Relaxed structures: Ca2MoN3

In Ca2MoN3, one N atom in 18 (site 2 of 3) was replaced by C, O or S. All runs used one cell of 36 atoms, in which the atoms and the lattice relaxed.

Ca2MoN3 (P-1), relaxed in r2SCAN:
{"group": "P-1", "cell": {"a": 5.766, "b": 5.92, "c": 6.494, "alpha": 72.16, "beta": 67.91, "gamma": 63.09}, "sites": [["Ca", "2i", 0.0857, 0.1947, 0.1893], ["Ca", "2i", 0.3469, 0.5578, 0.2893], ["Mo", "2i", 0.345, 0.0626, 0.6984], ["N", "2i", 0.0757, 0.3751, 0.7606], ["N", "2i", 0.3123, 0.8822, 0.494], ["N", "2i", 0.4264, 0.818, 0.9359]]}

Ca2MoN3 (P-1), relaxed in HSE12s:
{"group": "P-1", "cell": {"a": 5.767, "b": 5.904, "c": 6.473, "alpha": 72.2, "beta": 67.73, "gamma": 62.99}, "sites": [["Ca", "2i", 0.0861, 0.1955, 0.1893], ["Ca", "2i", 0.3457, 0.5595, 0.2893], ["Mo", "2i", 0.3462, 0.0617, 0.6977], ["N", "2i", 0.0791, 0.3726, 0.7587], ["N", "2i", 0.3128, 0.8845, 0.4937], ["N", "2i", 0.4249, 0.8194, 0.9338]]}

C substituting for N (site 2 of 3) in Ca2MoN3 (P-1), 1 in 18, spin-polarized, relaxed in r2SCAN:
36
Lattice="0.2546 4.2936 -5.9599 0.6711 -6.2641 -5.9839 -8.4609 -5.3192 -0.0024" pbc="T T T"
Ca -6.041 -6.064 -10.869
Ca -3.334 -4.06 -10.262
Mo -0.469 -2.006 -10.162
N -4.864 -7.387 -9.023
C -2.073 -2.062 -8.955
N 0.618 -0.853 -8.906
Mo -3.693 -6.249 -7.788
Ca -6.631 -4.236 -7.679
Ca -0.863 -4.195 -7.699
Mo -0.963 -0.931 -7.702
N -6.926 -9.834 -7.445
N -4.273 -4.554 -7.371
N -1.557 0.762 -7.299
Ca -6.551 -7.532 -7.102
Ca -3.94 -2.233 -7.064
N -3.295 -7.322 -6.394
N -6.392 -2.035 -6.364
N -0.601 -2.005 -6.29
N -6.934 -5.274 -5.587
N -1.127 -5.266 -5.632
N -4.256 0.003 -5.595
Ca -3.642 -5.066 -4.869
Ca -0.957 0.229 -4.811
N -5.965 -8.047 -4.575
N -0.597 2.549 -4.578
N -3.307 -2.75 -4.512
Ca -6.678 -3.072 -4.257
Mo -6.547 -6.342 -4.184
Ca -0.927 -3.059 -4.238
Mo -3.87 -1.034 -4.164
N -8.2 -6.454 -3.033
N -5.384 -5.188 -2.965
N -2.712 0.131 -2.953
Mo -7.039 -5.283 -1.828
Ca -4.165 -3.283 -1.755
Ca -1.479 -1.209 -1.122

C substituting for N (site 2 of 3) in Ca2MoN3 (P-1), 1 in 18, spin-polarized, relaxed in PBEsol:
36
Lattice="0.2636 4.2649 -5.9433 0.6895 -6.22 -5.9658 -8.3561 -5.271 0.0241" pbc="T T T"
Ca -5.937 -6.016 -10.817
Ca -3.243 -4.028 -10.23
Mo -0.425 -1.994 -10.123
N -4.773 -7.331 -8.986
C -2.028 -2.053 -8.924
N 0.648 -0.836 -8.874
Mo -3.624 -6.191 -7.751
Ca -0.838 -4.159 -7.662
Mo -0.929 -0.914 -7.676
Ca -6.539 -4.191 -7.625
N -6.823 -9.746 -7.378
N -4.207 -4.506 -7.313
N -1.53 0.772 -7.26
Ca -6.443 -7.464 -7.059
Ca -3.862 -2.204 -7.03
N -3.228 -7.261 -6.356
N -6.301 -2.008 -6.315
N -0.578 -1.992 -6.266
N -6.833 -5.231 -5.557
N -1.089 -5.225 -5.61
N -4.184 0.006 -5.576
Ca -3.58 -5.032 -4.842
Ca -0.936 0.223 -4.793
N -5.858 -7.99 -4.564
N -0.575 2.521 -4.572
N -3.242 -2.736 -4.508
Mo -6.444 -6.296 -4.152
Ca -6.575 -3.045 -4.231
Ca -0.889 -3.039 -4.228
Mo -3.806 -1.028 -4.142
N 0.267 -1.131 -3.027
N -5.302 -5.14 -2.934
N -2.67 0.138 -2.931
Mo -6.95 -5.229 -1.799
Ca -4.119 -3.249 -1.732
Ca -1.454 -1.192 -1.11

C substituting for N (site 2 of 3) in Ca2MoN3 (P-1), 1 in 18, spin-polarized, relaxed in HSE12s:
36
Lattice="0.2516 4.2842 -5.943 0.6635 -6.2299 -5.9521 -8.4716 -5.3014 -0.0026" pbc="T T T"
Ca -6.053 -6.026 -10.826
Ca -3.355 -4.024 -10.224
Mo -0.483 -1.981 -10.121
N -4.87 -7.335 -8.985
C -2.078 -2.032 -8.919
N 0.595 -0.851 -8.868
Mo -3.703 -6.221 -7.759
Ca -0.872 -4.172 -7.665
Mo -0.972 -0.923 -7.671
Ca -6.644 -4.22 -7.648
N -6.94 -9.801 -7.421
N -4.28 -4.544 -7.351
N -1.552 0.756 -7.279
Ca -6.572 -7.5 -7.069
Ca -3.96 -2.221 -7.039
N -3.316 -7.28 -6.377
N -6.413 -2.015 -6.356
N -0.618 -1.978 -6.271
N -6.936 -5.253 -5.551
N -1.123 -5.243 -5.595
N -4.255 0.002 -5.565
Ca -3.649 -5.037 -4.85
Ca -0.956 0.24 -4.792
N -0.602 2.563 -4.557
N -5.987 -7.997 -4.542
N -3.323 -2.722 -4.481
Mo -6.562 -6.308 -4.161
Ca -6.689 -3.049 -4.243
Ca -0.937 -3.034 -4.217
Mo -3.88 -1.022 -4.146
N -8.203 -6.417 -3.021
N -5.405 -5.175 -2.949
N -2.727 0.124 -2.944
Mo -7.047 -5.267 -1.824
Ca -4.163 -3.281 -1.749
Ca -1.486 -1.204 -1.12

C substituting for N (site 2 of 3) in Ca2MoN3 (P-1), 1 in 18, spin-polarized, relaxed in HSE06:
36
Lattice="0.2527 4.2905 -5.959 0.6682 -6.2431 -5.9711 -8.4819 -5.3087 -0.0012" pbc="T T T"
Ca -6.055 -6.04 -10.858
Ca -3.352 -4.034 -10.252
Mo -0.479 -1.987 -10.149
N -4.874 -7.354 -9.012
C -2.079 -2.044 -8.945
N 0.602 -0.85 -8.893
Mo -3.706 -6.233 -7.78
Ca -6.65 -4.226 -7.668
Ca -0.874 -4.179 -7.686
Mo -0.972 -0.925 -7.695
N -6.95 -9.817 -7.438
N -4.286 -4.55 -7.366
N -1.557 0.759 -7.297
Ca -6.578 -7.511 -7.091
Ca -3.961 -2.223 -7.059
N -3.313 -7.295 -6.393
N -6.417 -2.02 -6.371
N -0.616 -1.986 -6.29
N -6.946 -5.262 -5.569
N -1.125 -5.251 -5.611
N -4.261 0.003 -5.582
Ca -3.649 -5.049 -4.862
Ca -0.955 0.237 -4.807
N -5.987 -8.014 -4.561
N -0.599 2.563 -4.574
N -3.32 -2.729 -4.498
Ca -6.695 -3.056 -4.254
Mo -6.566 -6.321 -4.173
Ca -0.933 -3.041 -4.23
Mo -3.882 -1.025 -4.157
N -8.213 -6.431 -3.03
N -5.408 -5.179 -2.957
N -2.728 0.128 -2.95
Mo -7.057 -5.274 -1.829
Ca -4.169 -3.283 -1.752
Ca -1.488 -1.204 -1.121

O substituting for N (site 2 of 3) in Ca2MoN3 (P-1), 1 in 18, relaxed in r2SCAN:
36
Lattice="0.25 4.3277 -5.9157 0.6631 -6.288 -5.9207 -8.3861 -5.3482 0.0037" pbc="T T T"
Ca -6.003 -6.085 -10.741
Ca -3.355 -4.076 -10.116
Mo -0.502 -1.964 -10.039
N -4.824 -7.415 -8.9
O -2.186 -2.329 -8.918
N -7.719 -6.166 -8.844
Mo -1.018 -0.869 -7.77
Mo -3.658 -6.265 -7.677
Ca -0.821 -4.217 -7.707
Ca -6.592 -4.245 -7.623
N -6.808 -9.874 -7.353
N -4.209 -4.547 -7.33
N -1.494 0.839 -7.297
Ca -6.56 -7.532 -7.052
Ca -3.822 -2.247 -6.971
N -0.772 -2.056 -6.396
N -3.257 -7.305 -6.252
N -6.349 -2.044 -6.277
N -1.079 -5.273 -5.564
N -6.876 -5.31 -5.547
N -4.198 0.021 -5.526
Ca -3.6 -5.087 -4.772
Ca -0.946 0.242 -4.824
N -5.971 -8.096 -4.523
N -3.306 -2.762 -4.475
N -0.606 2.583 -4.386
Ca -0.895 -3.032 -4.273
Ca -6.613 -3.077 -4.178
Mo -6.476 -6.368 -4.141
Mo -3.83 -1.038 -4.105
N -8.12 -6.435 -2.996
N -5.264 -5.248 -2.913
N -2.667 0.121 -2.9
Mo -6.931 -5.308 -1.786
Ca -4.137 -3.257 -1.696
Ca -1.436 -1.181 -1.116

O substituting for N (site 2 of 3) in Ca2MoN3 (P-1), 1 in 18, relaxed in PBEsol:
36
Lattice="0.2568 4.2898 -5.9052 0.6858 -6.2456 -5.9193 -8.2726 -5.2908 0.0259" pbc="T T T"
Ca -5.894 -6.05 -10.713
Ca -3.273 -4.048 -10.105
Mo -0.464 -1.98 -10.028
N -4.726 -7.357 -8.884
O -2.132 -2.276 -8.918
N 0.676 -0.812 -8.834
Mo -0.994 -0.865 -7.754
Mo -3.582 -6.206 -7.659
Ca -0.79 -4.196 -7.673
Ca -6.489 -4.205 -7.59
N -6.698 -9.78 -7.308
N -4.125 -4.49 -7.291
N -1.461 0.832 -7.249
Ca -6.442 -7.461 -7.026
Ca -3.755 -2.209 -6.938
N -0.738 -2.041 -6.379
N -3.189 -7.245 -6.233
N -6.25 -2.018 -6.246
N -1.035 -5.242 -5.562
N -6.751 -5.264 -5.532
N -4.125 0.021 -5.509
Ca -3.542 -5.044 -4.769
Ca -0.92 0.232 -4.819
N -5.866 -8.044 -4.522
N -3.23 -2.747 -4.472
N -0.559 2.552 -4.412
Ca -0.839 -3.019 -4.276
Ca -6.488 -3.05 -4.163
Mo -6.366 -6.32 -4.12
Mo -3.758 -1.031 -4.083
N -8.002 -6.379 -2.98
N -5.18 -5.194 -2.893
N -2.621 0.135 -2.878
Mo -6.838 -5.247 -1.768
Ca -4.086 -3.223 -1.673
Ca -1.406 -1.168 -1.114

O substituting for N (site 2 of 3) in Ca2MoN3 (P-1), 1 in 18, relaxed in HSE06:
36
Lattice="0.2466 4.326 -5.9139 0.6629 -6.2711 -5.9079 -8.4058 -5.3371 0.0047" pbc="T T T"
Ca -6.019 -6.059 -10.726
Ca -3.371 -4.051 -10.106
Mo -0.509 -1.949 -10.024
N -4.832 -7.382 -8.887
O -2.184 -2.307 -8.909
N -7.749 -6.151 -8.828
Mo -1.019 -0.865 -7.764
Mo -3.667 -6.249 -7.667
Ca -0.822 -4.207 -7.693
Ca -6.614 -4.237 -7.614
N -6.821 -9.86 -7.344
N -4.225 -4.545 -7.323
N -1.497 0.833 -7.297
Ca -6.577 -7.513 -7.042
Ca -3.845 -2.24 -6.959
N -0.785 -2.047 -6.398
N -6.373 -2.027 -6.283
N -3.275 -7.281 -6.25
N -6.887 -5.297 -5.529
N -1.077 -5.267 -5.545
N -4.204 0.026 -5.513
Ca -3.612 -5.07 -4.761
Ca -0.943 0.25 -4.82
N -5.987 -8.063 -4.509
N -3.328 -2.738 -4.463
N -0.606 2.597 -4.378
Ca -0.91 -3.017 -4.27
Ca -6.629 -3.057 -4.175
Mo -6.496 -6.348 -4.13
Mo -3.844 -1.024 -4.098
N -8.133 -6.413 -2.992
N -5.286 -5.243 -2.908
N -2.682 0.118 -2.895
Mo -6.946 -5.3 -1.787
Ca -4.141 -3.256 -1.695
Ca -1.444 -1.178 -1.121

S substituting for N (site 2 of 3) in Ca2MoN3 (P-1), 1 in 18, relaxed in r2SCAN:
36
Lattice="0.2811 4.3161 -5.9672 0.6214 -6.2855 -5.9883 -8.6633 -5.4105 -0.0192" pbc="T T T"
Ca -6.211 -6.135 -10.872
Ca -3.539 -4.225 -10.412
Mo -0.41 -1.924 -10.163
N -4.97 -7.507 -9.037
N -7.945 -6.187 -8.926
S -2.431 -2.228 -8.938
Mo -3.83 -6.337 -7.82
Ca -0.802 -4.249 -7.773
Ca -6.857 -4.304 -7.683
Mo -0.913 -0.884 -7.733
N -7.107 -9.906 -7.488
N -4.499 -4.682 -7.351
N -1.534 0.788 -7.293
Ca -6.729 -7.598 -7.126
Ca -4.265 -2.326 -6.947
N -3.375 -7.387 -6.426
N -0.492 -2.005 -6.385
N -6.604 -2.086 -6.348
N -7.134 -5.303 -5.562
N -1.083 -5.24 -5.641
N -4.365 -0.081 -5.626
Ca -3.823 -5.087 -4.995
Ca -0.97 0.252 -4.798
N -6.153 -8.101 -4.64
N -3.36 -2.811 -4.553
N -0.635 2.571 -4.44
Ca -0.932 -3.032 -4.314
Mo -6.738 -6.404 -4.19
Ca -6.907 -3.119 -4.212
Mo -3.932 -1.096 -4.18
N 0.249 -1.106 -3.034
N -2.796 0.119 -2.983
N -5.583 -5.268 -2.938
Mo -7.25 -5.36 -1.828
Ca -4.221 -3.379 -1.787
Ca -1.547 -1.21 -1.103

S substituting for N (site 2 of 3) in Ca2MoN3 (P-1), 1 in 18, relaxed in PBEsol:
36
Lattice="0.2851 4.2796 -5.9857 0.6665 -6.231 -6.0042 -8.4885 -5.3249 0.0236" pbc="T T T"
Ca -6.042 -6.065 -10.882
Ca -3.388 -4.171 -10.461
Mo -0.375 -1.937 -10.179
N -4.814 -7.405 -9.054
S -2.373 -2.168 -8.983
N -7.757 -6.112 -8.892
Mo -3.698 -6.232 -7.835
Ca -0.78 -4.206 -7.744
Mo -0.879 -0.874 -7.732
Ca -6.715 -4.233 -7.645
N -6.936 -9.781 -7.434
N -4.372 -4.592 -7.334
N -1.456 0.808 -7.266
Ca -6.539 -7.494 -7.101
Ca -4.128 -2.266 -6.936
N -3.266 -7.294 -6.44
N -0.479 -1.99 -6.377
N -6.465 -2.03 -6.331
N -1.017 -5.197 -5.634
N -4.244 -0.066 -5.629
N -6.922 -5.237 -5.539
Ca -3.755 -5.027 -5.014
Ca -0.917 0.248 -4.805
N -5.982 -8.027 -4.649
N -3.271 -2.784 -4.559
N -0.555 2.559 -4.489
Ca -0.868 -3.009 -4.313
Mo -6.554 -6.341 -4.161
Ca -6.689 -3.066 -4.203
Mo -3.826 -1.069 -4.171
N 0.266 -1.114 -3.055
N -2.714 0.155 -2.974
N -5.439 -5.183 -2.901
Mo -7.098 -5.272 -1.8
Ca -4.124 -3.327 -1.764
Ca -1.491 -1.176 -1.107

S substituting for N (site 2 of 3) in Ca2MoN3 (P-1), 1 in 18, relaxed in HSE06:
36
Lattice="0.2812 4.3172 -5.9488 0.6061 -6.2785 -5.9643 -8.6999 -5.4211 -0.0274" pbc="T T T"
Ca -6.255 -6.136 -10.835
Ca -3.603 -4.219 -10.367
Mo -0.434 -1.914 -10.12
N -5.008 -7.503 -9.004
N -7.994 -6.184 -8.907
S -2.434 -2.252 -8.899
Mo -3.866 -6.349 -7.793
Ca -6.885 -4.314 -7.672
Ca -0.814 -4.238 -7.743
Mo -0.918 -0.87 -7.726
N -7.153 -9.925 -7.464
N -4.523 -4.7 -7.342
N -1.542 0.786 -7.268
Ca -6.788 -7.607 -7.109
Ca -4.293 -2.331 -6.931
N -3.409 -7.383 -6.4
N -0.54 -2.004 -6.386
N -6.634 -2.095 -6.345
N -1.109 -5.24 -5.613
N -4.392 -0.085 -5.603
N -7.176 -5.315 -5.547
Ca -3.796 -5.088 -4.983
Ca -0.97 0.263 -4.787
N -6.213 -8.095 -4.62
N -3.398 -2.799 -4.53
N -0.612 2.602 -4.416
Ca -0.952 -3.023 -4.308
Mo -6.779 -6.4 -4.182
Ca -6.916 -3.131 -4.205
Mo -3.962 -1.095 -4.167
N -8.447 -6.507 -3.051
N -2.825 0.098 -2.973
N -5.618 -5.284 -2.933
Mo -7.278 -5.372 -1.831
Ca -4.23 -3.387 -1.784
Ca -1.561 -1.205 -1.111
